Relaxed crystal structures

HoRh3B (Pm-3m), relaxed in PBE:
{"group": "Pm-3m", "cell": {"a": 4.189}, "sites": [["Ho", "1a", 0, 0, 0], ["Rh", "3c", 0, 0.5, 0.5], ["B", "1b", 0.5, 0.5, 0.5]]}

ScCo3B (Pm-3m), relaxed in PBE:
{"group": "Pm-3m", "cell": {"a": 3.857}, "sites": [["Sc", "1a", 0, 0, 0], ["Co", "3c", 0, 0.5, 0.5], ["B", "1b", 0.5, 0.5, 0.5]]}

SrRh3B (Pm-3m), relaxed in PBE:
{"group": "Pm-3m", "cell": {"a": 4.275}, "sites": [["Sr", "1a", 0, 0, 0], ["Rh", "3c", 0, 0.5, 0.5], ["B", "1b", 0.5, 0.5, 0.5]]}

Rh3SnB (Pm-3m), relaxed in PBE:
{"group": "Pm-3m", "cell": {"a": 4.143}, "sites": [["Sn", "1a", 0, 0, 0], ["Rh", "3c", 0, 0.5, 0.5], ["B", "1b", 0.5, 0.5, 0.5]]}

Ru3SnB (Pm-3m), relaxed in PBE:
{"group": "Pm-3m", "cell": {"a": 4.128}, "sites": [["Sn", "1a", 0, 0, 0], ["Ru", "3c", 0, 0.5, 0.5], ["B", "1b", 0.5, 0.5, 0.5]]}

Y3InB (Pm-3m), relaxed in PBE:
{"group": "Pm-3m", "cell": {"a": 5.047}, "sites": [["In", "1a", 0, 0, 0], ["Y", "3c", 0, 0.5, 0.5], ["B", "1b", 0.5, 0.5, 0.5]]}
